Relaxed surfaces of KLiPt4Al8 (R-3m)

Miller indices refer to the conventional cell with roughly a = 4.3 Å, c = 47.6 Å. A slab's termination, or an adsorbate's site, needn't be the most stable one. Unless it was free, the lattice is the bulk crystal's, which may come from another functional.

A (0001) slab (16 Al, 2 K, 2 Li and 8 Pt atoms), relaxed in r2SCAN:
28
Lattice="4.2458 0 0 0 7.3539 0 0 0 32.0202" pbc="T T F"
K 0 7.274 8.137
Al 0 2.487 10.357
Al 2.123 6.086 10.466
Pt 2.123 1.216 10.852
Pt 0 4.903 10.949
Al 0 0.021 11.773
Al 2.123 3.648 11.76
Al 2.123 1.22 13.354
Al 0 4.896 13.398
Pt 0 0 14.355
Pt 2.123 3.67 14.355
Al 0 2.447 14.985
Al 2.123 6.126 14.987
Li 2.123 1.226 16.01
Li 0 4.903 16.01
Al 0 0.005 17.035
Al 2.123 3.679 17.033
Pt 0 2.451 17.666
Pt 2.123 6.135 17.666
Al 0 4.909 18.622
Al 2.123 1.231 18.666
Al 0 2.431 20.247
Al 2.123 6.158 20.26
Pt 0 4.902 21.072
Pt 2.123 1.236 21.168
Al 2.123 3.719 21.555
Al 0 7.318 21.663
K 0 2.531 23.883

A (10-17) slab (64 Al, 8 K, 8 Li and 32 Pt atoms), relaxed in r2SCAN:
112
Lattice="8.4916 0 0 -2.1229 18.562 0 0 0 28.6025" pbc="T T F"
Li 2.123 3.198 7.75
Al 2.123 8.076 8.214
Al 6.368 8.1 8.238
Al -0.082 4.603 8.566
Al 4.328 4.603 8.566
Pt 0.006 9.413 8.723
Pt 4.239 9.413 8.723
Pt 2.123 5.766 9.199
K 0.003 13.432 9.177
K 4.242 13.425 9.157
Al 2.123 0.942 9.344
Al 6.369 1.041 9.272
Pt 6.369 5.853 9.306
Al 2.122 16.554 9.338
Al 6.369 16.563 9.327
Al 2.123 10.561 9.409
Al 6.368 10.57 9.399
Pt 0.029 2.329 9.745
Pt 4.218 2.328 9.746
Al 0.017 7.211 9.818
Al 4.229 7.211 9.818
Pt 4.246 17.362 10.224
Pt -0.001 17.271 10.288
Al 6.369 3.521 10.387
Al 2.123 3.518 10.492
Al -0.001 0.109 11.026
Al 4.246 0.108 11.026
Li -0.02 4.96 11.158
Li 4.266 4.96 11.158
Al 0 9.854 11.187
Al 4.246 9.854 11.187
Al 2.123 6.431 11.633
Al 6.369 6.465 11.704
Pt 2.123 11.24 11.811
Pt 6.369 11.234 11.803
Al -0.011 2.632 12.334
Al 4.256 2.631 12.335
Pt 0.015 7.592 12.437
Pt 4.231 7.592 12.437
Al -0.002 12.246 12.649
Al 4.247 12.248 12.647
K 2.125 15.113 12.593
K 6.365 15.116 12.576
Al 4.245 18.021 12.645
Al 0 17.999 12.674
Pt 6.369 4.085 12.934
Pt 2.123 4.088 12.952
Al 2.123 9.066 13.017
Al 6.369 9.061 13.017
Pt -0.001 0.476 13.555
Pt 4.246 0.474 13.556
Al -0.001 5.234 13.726
Al 4.247 5.234 13.726
Al 2.123 1.808 14.208
Al 6.368 1.811 14.205
Li 2.123 6.725 14.273
Li 6.369 6.738 14.33
Al 2.124 11.652 14.397
Al 6.368 11.655 14.394
Al 0.001 8.229 14.877
Al 4.245 8.23 14.876
Pt 0.001 12.988 15.048
Pt 4.245 12.989 15.046
Al 2.123 4.403 15.586
Al 6.369 4.398 15.586
Pt 2.123 9.378 15.668
Pt 6.369 9.375 15.65
Al 6.369 14.026 15.928
Al 0.002 1.217 15.953
Al 4.244 1.215 15.956
Al 2.123 14.004 15.957
K 0.004 16.91 16.027
K 4.244 16.912 16.01
Pt -0.015 5.871 16.165
Pt 4.26 5.872 16.165
Al 0.011 10.831 16.268
Al 4.236 10.832 16.268
Pt 2.123 2.229 16.799
Pt 6.369 2.224 16.791
Al 2.123 6.998 16.898
Al 6.369 7.033 16.97
Al 0 3.609 17.415
Al 4.246 3.609 17.415
Li 0.02 8.503 17.444
Li 4.225 8.504 17.444
Al 0.001 13.355 17.577
Al 4.245 13.355 17.577
Al 6.368 9.945 18.111
Al 2.123 9.942 18.215
Pt 6.37 14.754 18.315
Pt 2.123 14.664 18.378
Al -0.017 6.253 18.785
Al 4.263 6.253 18.785
Pt -0.029 11.135 18.857
Pt 4.274 11.135 18.857
Al 2.123 2.894 19.204
Al 6.369 2.902 19.193
Pt 2.123 7.611 19.297
Al 2.123 12.422 19.331
Al 6.369 12.521 19.259
Al 0 15.462 19.275
Al 4.247 15.471 19.264
K -0.003 0.032 19.425
K 4.249 0.038 19.446
Pt 6.369 7.698 19.403
Pt -0.006 4.051 19.879
Pt 4.252 4.05 19.879
Al 0.082 8.86 20.037
Al 4.164 8.861 20.036
Al 2.123 5.363 20.365
Al 6.369 5.388 20.388
Li 6.369 10.265 20.853

A (11-26) slab (40 Al, 5 K, 5 Li and 20 Pt atoms), relaxed in r2SCAN:
70
Lattice="7.3539 0 0 2.4513 16.999 0 0 0 26.5824" pbc="T T F"
Li 4.866 6.599 7.94
Pt 4.626 1.432 8.048
K 5.44 15.48 8.039
Al 2.308 2.562 8.145
Al 7.023 1.97 8.2
Al 4.917 3.807 8.562
Pt 7.472 4.339 8.825
Al 2.539 5.227 8.883
Al 7.427 6.88 9.43
Al 8.481 16.95 9.62
Pt 2.549 7.595 9.741
Pt 1.117 0.613 9.797
Al 4.983 8.443 10.031
Al 3.584 1.319 10.241
Al 2.614 9.994 10.454
Al 7.418 10.781 10.505
Al 1.162 2.915 10.675
Pt 4.987 10.755 10.784
Pt 3.634 3.792 10.854
Al 6.111 4.525 10.946
K 2.339 13.732 10.949
Li 1.288 5.437 11.248
Al 3.786 6.32 11.447
Al 4.789 16.325 11.633
Pt 6.221 7.003 11.739
Pt 7.286 16.82 11.813
Al 1.303 7.934 11.962
Al 7.279 0.686 12.058
Al 4.876 2.237 12.571
Al 6.191 9.45 12.564
Pt 8.627 10.304 12.729
Pt 7.275 3.185 12.874
Al 3.705 10.789 12.887
Al 2.398 3.834 13.039
Li 4.903 4.788 13.291
K 6.128 13.287 13.291
Al 7.407 5.742 13.543
Pt 2.531 6.391 13.708
Al 8.551 15.786 13.695
Pt 3.629 16.271 13.854
Al 3.614 0.126 14.019
Al 4.929 7.339 14.011
Al 2.526 8.89 14.525
Al 1.149 1.642 14.62
Pt 3.585 2.572 14.844
Pt 4.971 9.755 14.769
Al 7.467 10.25 14.949
Al 6.019 3.256 15.135
Li 1.164 4.139 15.335
Al 3.695 5.05 15.636
K 2.563 12.843 15.634
Pt 6.171 5.784 15.728
Pt 7.27 15.82 15.798
Al 1.29 6.661 15.907
Al 4.838 15.794 16.078
Al 9.643 16.581 16.129
Al 6.221 8.256 16.342
Al 4.823 1.133 16.551
Pt 7.256 1.981 16.841
Pt 1.335 8.962 16.785
Al 3.775 9.624 16.962
Al 2.378 2.696 17.152
Al 7.266 4.349 17.699
Pt 2.333 5.236 17.757
Al 4.888 5.769 18.02
Al 7.497 7.014 18.437
Al 2.783 7.606 18.382
Pt 5.179 8.144 18.534
K 6.816 11.095 18.543
Li 4.939 2.977 18.643

A (0001) slab (8 Al, 1 K, 1 Li and 4 Pt atoms), relaxed in r2SCAN with the first 5 atoms held:
14
Lattice="4.2458 0 0 -2.1229 3.677 0 0 0 29.3952" pbc="T T F"
Al 0 0 12.368
Li 0 2.451 13.385
Al 2.123 1.226 14.402
Pt 0 0 15.035
Al 0 2.451 16.03
Al 0 0 7.735
Pt 0 2.451 8.304
Al 2.123 1.226 9.105
Al 0 2.451 10.757
Pt 2.123 1.226 11.7
Al 0 0 17.61
Pt 0 2.451 18.524
Al 2.123 1.226 18.962
K 0 0 21.374

A (10-14) slab (48 Al, 6 K, 6 Li and 24 Pt atoms), relaxed in r2SCAN:
84
Lattice="8.4916 0 0 0 17.1748 0 0 0 26.1319" pbc="T T F"
Li 0.003 6.398 7.712
K 8.466 14.893 7.667
Al 2.139 0.972 8.292
Al 6.352 0.993 8.28
Al 4.249 4.01 8.792
Al 2.198 7.627 8.785
Al 6.289 7.625 8.778
Al 8.489 3.862 8.852
Al 8.487 11.12 9.124
Al 4.248 11.156 9.162
Pt 8.49 1.478 9.329
Pt 4.246 1.648 9.3
Pt 2.091 5.177 9.508
Pt 6.401 5.176 9.498
Pt 8.486 8.663 9.616
Pt 4.247 8.743 9.742
Pt 6.383 12.349 9.869
Pt 2.108 12.352 9.861
Al 2.116 2.755 10.323
Al 6.374 2.753 10.339
Al 4.247 6.247 10.328
Al 8.489 6.21 10.453
Al 2.102 9.968 10.509
Al 6.386 9.969 10.524
Al 4.247 13.337 10.741
Al 8.49 13.308 10.795
K 2.154 16.121 11.191
K 6.335 16.119 11.193
Li 2.145 7.495 11.411
Li 6.346 7.488 11.379
Al 8.489 1.734 11.812
Al 4.247 1.792 11.799
Al 2.131 4.974 12.103
Al 6.359 4.972 12.097
Al 8.49 8.844 12.134
Al 4.248 8.868 12.21
Al 2.128 12.313 12.393
Al 6.364 12.302 12.395
Pt 2.119 2.608 12.862
Pt 6.37 2.604 12.89
Pt 4.233 6.303 12.946
Pt 0.013 6.293 12.979
Pt 2.11 9.832 13.152
Pt 6.382 9.822 13.186
Pt 4.244 13.521 13.242
Pt 0.004 13.517 13.27
Al 4.25 3.823 13.737
Al 8.486 3.813 13.739
Al 6.367 7.257 13.922
Al 2.125 7.281 13.998
Al 4.255 11.153 14.035
Al 8.483 11.152 14.029
Al 6.368 14.333 14.333
Al 2.126 14.392 14.32
Li 8.47 8.63 14.721
Li 4.268 8.637 14.753
K 4.28 0.006 14.939
K 8.461 0.004 14.941
Al 2.124 2.817 15.337
Al 6.368 2.788 15.391
Al 0.02 6.157 15.623
Al 4.228 6.157 15.608
Al 2.125 9.915 15.679
Al 6.367 9.878 15.804
Al 0.007 13.37 15.808
Al 4.241 13.372 15.793
Pt 0.015 3.774 16.27
Pt 4.232 3.776 16.262
Pt 6.367 7.382 16.39
Pt 2.128 7.462 16.516
Pt 0.032 10.948 16.624
Pt 4.214 10.95 16.634
Pt 6.369 14.477 16.831
Pt 2.125 14.648 16.803
Al 2.127 5.005 17.008
Al 6.366 4.969 16.97
Al 8.416 8.498 17.347
Al 6.366 12.115 17.339
Al 2.126 12.264 17.28
Al 4.326 8.5 17.354
Al 8.475 15.153 17.84
Al 4.263 15.132 17.852
Li 2.12 9.727 18.42
K 2.148 1.232 18.465

A (11-29) slab (48 Al, 6 K, 6 Li and 24 Pt atoms), relaxed in r2SCAN with the first 37 atoms held:
84
Lattice="7.3539 0 0 -1.2257 17.6493 0 0 0 29.5045" pbc="T T F"
Al 3.677 3.262 12.149
Al 6.128 15.242 12.232
Pt 6.128 3.852 12.378
Al 1.226 4.78 12.737
K 2.451 10.755 12.772
Al 3.677 16.73 12.808
Pt 0 0.008 13.167
Al 6.128 6.268 13.313
Al 2.451 0.599 13.395
Pt 1.226 7.091 13.631
Al 4.903 13.203 13.72
Li 4.903 1.547 13.762
Al 3.677 7.541 13.805
Pt 0 13.653 13.894
Al 0 2.496 14.129
Al 2.451 14.476 14.212
Pt 2.451 3.086 14.358
Al 4.903 4.014 14.717
K 6.128 9.989 14.752
Al 0 15.964 14.788
Pt 2.451 16.891 15.147
Al 2.451 5.502 15.293
Al 4.903 17.482 15.375
Pt 4.903 6.325 15.611
Li 1.226 0.781 15.742
Al 1.226 12.437 15.699
Al 0 6.775 15.785
Pt 3.677 12.887 15.874
Al 3.677 1.73 16.109
Al 6.128 13.71 16.192
Pt 6.128 2.32 16.338
Al 1.226 3.248 16.697
K 2.451 9.223 16.732
Al 3.677 15.198 16.768
Pt 6.128 16.125 17.127
Al 6.128 4.736 17.272
Al 1.226 16.716 17.355
K 1.594 13.716 7.697
Pt 3.441 16.32 8.267
Al 1.129 17.447 8.428
Al 5.841 16.833 8.454
Li 4.869 3.816 8.696
Al 4.942 1.002 8.925
Pt 0.117 1.519 9.24
Al 2.528 2.379 9.429
Al 4.82 14.722 9.729
Pt -0.083 15.339 9.942
Al 0.065 3.947 10.133
Al 2.375 15.989 10.435
Pt 2.505 4.657 10.491
K 5.89 11.45 10.716
Al 4.882 5.525 10.883
Al -0.051 17.581 10.95
Pt 3.658 0.776 11.211
Al 2.524 7.027 11.347
Al 6.116 1.469 11.383
Al 0 8.055 11.616
Pt 4.922 7.81 11.727
Al 1.156 13.896 11.687
Li 1.241 2.339 11.832
Pt 3.654 14.39 11.913
Pt 1.25 5.574 17.59
Li 3.662 17.636 17.668
Al 3.74 6.048 17.799
Pt -0.014 12.187 17.784
Al 4.91 11.914 17.874
Al 0.02 0.857 18.124
Al 2.385 12.976 18.153
Pt 2.476 1.557 18.284
Al 4.955 2.389 18.554
Al 0.017 14.468 18.64
K 6.299 8.5 18.998
Pt 2.398 15.337 19.02
Al 2.53 3.99 19.09
Al 4.841 16.036 19.371
Pt 4.978 4.604 19.572
Al 0.093 5.202 19.746
Al 2.383 17.622 20.074
Pt 6.028 0.819 20.262
Al 1.2 1.383 20.567
Li 0.027 16.195 20.841
Al 3.802 2.556 21.089
Al 6.437 3.134 21.09
Pt 1.479 3.685 21.264

A (10-17) slab (32 Al, 4 K, 4 Li and 16 Pt atoms), relaxed in r2SCAN with the first 22 atoms held:
56
Lattice="4.2458 0 0 -2.1229 18.562 0 0 0 28.3888" pbc="T T F"
Pt 2.123 11.274 11.934
Al 0 2.687 12.263
Pt 0 7.629 12.452
Al 0 18.057 12.545
K 2.123 15.163 12.671
Al 0 12.269 12.797
Pt 2.123 4.135 12.89
Al 2.123 9.077 13.079
Pt 0 0.49 13.408
Al 0 5.263 13.684
Al 2.123 1.838 14.088
Li 2.123 6.732 14.301
Al 2.123 11.625 14.515
Al 0 8.2 14.918
Pt 0 12.974 15.194
Al 2.123 4.386 15.524
Pt 2.123 9.328 15.712
Al 0 1.195 15.805
K 0 16.862 15.932
Al 2.123 13.968 16.058
Pt 0 5.835 16.151
Al 0 10.777 16.339
Li 2.123 3.309 7.665
Al 2.123 8.205 8.265
Al 0 4.777 8.523
Pt 0 9.528 8.791
Al 2.123 1.047 9.22
Pt 2.123 5.901 9.22
K 0 13.468 9.246
Al 2.123 16.556 9.306
Al 2.123 10.657 9.511
Pt 0 2.425 9.59
Al 0 7.302 9.84
Pt 0 17.363 10.161
Al 2.123 3.578 10.403
Al 0 0.201 10.884
Li 0 5.027 11.117
Al 0 9.919 11.265
Al 2.123 6.513 11.651
Pt 2.123 2.186 16.676
Al 2.123 6.951 16.936
Al 0 3.539 17.334
Li 0 8.435 17.471
Al 0 13.329 17.712
Al 2.123 9.842 18.297
Pt 2.123 14.665 18.463
Al 0 6.151 18.786
Pt 0 11.057 18.858
Al 2.123 2.795 19.088
Al 2.123 12.383 19.34
Al 0 15.49 19.329
Pt 2.123 7.526 19.364
K 2.123 18.553 19.374
Pt 0 3.919 19.814
Al 0 8.772 20.032
Al 2.123 5.225 20.347

A (2 0 -2 11) slab (56 Al, 7 K, 7 Li and 28 Pt atoms), relaxed in r2SCAN with the first 41 atoms held:
98
Lattice="4.2458 0 0 -2.1229 35.5742 0 0 0 28.5093" pbc="T T F"
Pt 2.123 9.105 11.983
Pt 0 5.427 12.164
Li 2.123 21.455 12.223
Pt 2.123 1.908 12.281
Pt 2.123 33.805 12.463
Al 2.123 6.812 12.922
Al 0 10.016 12.934
Al 2.123 26.308 12.884
Al 0 22.861 12.971
K 2.123 12.91 13.073
Al 0 2.959 13.175
Al 0 15.803 13.213
Al 2.123 19.007 13.225
Al 0 35.086 13.263
Pt 0 27.589 13.684
Li 2.123 4.365 13.924
Pt 2.123 23.911 13.866
Pt 0 20.392 13.982
Pt 2.123 16.715 14.164
Al 2.123 9.218 14.585
Al 0 25.296 14.623
Al 2.123 28.5 14.635
Al 0 5.77 14.673
K 0 31.394 14.775
Al 2.123 1.917 14.926
Al 2.123 21.443 14.877
Al 2.123 34.287 14.914
Al 0 17.995 14.964
Pt 0 10.499 15.385
Pt 2.123 6.821 15.567
Li 0 22.848 15.625
Pt 0 3.302 15.684
Pt 0 35.198 15.865
Al 0 8.206 16.324
Al 2.123 11.41 16.337
Al 0 27.702 16.287
Al 2.123 24.254 16.374
K 0 14.303 16.476
Al 2.123 4.352 16.578
Al 2.123 17.197 16.615
Al 0 20.401 16.628
Al 0 2.84 8.045
K 0 28.452 7.984
Al 2.123 6.414 8.055
Al 2.123 31.579 8.147
Al 0 34.741 8.42
Pt 0 7.665 8.696
Pt 2.123 4.027 8.806
Pt 0 0.455 9.012
Pt 0 32.376 9.061
Al 0 5.344 9.511
Al 2.123 8.727 9.521
K 0 11.555 9.518
Al 2.123 1.623 9.657
Al 2.123 21.348 9.688
Al 2.123 14.59 9.837
Al 0 24.949 9.769
Al 2.123 33.647 9.909
Al 0 17.678 10.102
Pt 2.123 26.224 10.354
Pt 0 22.546 10.479
Li 0 2.947 10.617
Pt 2.123 18.974 10.69
Pt 0 15.332 10.762
Al 0 7.82 11.198
Al 2.123 23.876 11.196
Al 0 27.247 11.226
Al 2.123 4.384 11.277
Al 0 20.144 11.32
K 2.123 30.038 11.381
Al 0 32.875 11.502
Al 0 0.519 11.551
Al 2.123 16.6 11.624
Al 0 0.913 16.654
Pt 2.123 29.007 17.068
Li 0 5.77 17.252
Pt 0 25.312 17.306
Pt 2.123 21.793 17.356
Pt 0 18.148 17.481
Al 2.123 26.675 17.789
Al 0 10.534 17.922
Al 0 29.779 17.985
Al 2.123 7.132 18.094
Al 2.123 19.435 18.162
Al 0 22.867 18.169
Al 2.123 0.024 18.333
Al 0 3.386 18.309
K 2.123 32.781 18.338
Pt 2.123 11.837 18.789
Pt 0 8.208 19.012
Pt 2.123 4.72 19.059
Li 2.123 24.263 19.136
Pt 0 1.076 19.155
Al 2.123 9.525 19.508
Al 0 12.583 19.715
Al 2.123 2.345 19.804
Al 0 5.772 19.862
Li 2.123 7.147 20.86

A (10-14) slab (24 Al, 3 K, 3 Li and 12 Pt atoms), relaxed in r2SCAN with the first 17 atoms held:
42
Lattice="4.2458 0 0 0 17.1748 0 0 0 25.7066" pbc="T T F"
Al 0 13.26 10.879
Li 2.123 7.538 11.304
K 2.123 16.125 11.304
Al 0 1.816 11.729
Al 2.123 5.003 12.059
Al 0 8.862 12.188
Al 2.123 12.302 12.443
Pt 2.123 2.628 12.766
Pt 0 6.306 12.95
Pt 2.123 9.819 13.182
Pt 0 13.497 13.366
Al 0 3.824 13.689
Al 2.123 7.263 13.944
Al 0 11.122 14.073
Al 2.123 14.309 14.403
K 0 0 14.828
Li 0 8.587 14.828
Li 0 6.459 7.662
K 0 14.931 7.833
Al 2.123 0.851 8.307
Al 2.123 7.76 8.749
Al 0 3.932 8.77
Al 0 11.169 9.138
Pt 0 1.551 9.274
Pt 2.123 5.247 9.385
Pt 0 8.737 9.67
Pt 2.123 12.411 9.893
Al 2.123 2.802 10.218
Al 0 6.231 10.395
Al 2.123 10.018 10.537
Al 2.123 2.765 15.271
Al 0 6.115 15.596
Al 2.123 9.814 15.817
Al 0 13.346 15.894
Pt 0 3.736 16.184
Pt 2.123 7.349 16.452
Pt 0 10.907 16.614
Al 2.123 4.902 16.946
Pt 2.123 14.49 16.902
Al 2.123 12.103 17.341
Al 0 8.461 17.381
Al 0 15.143 17.914
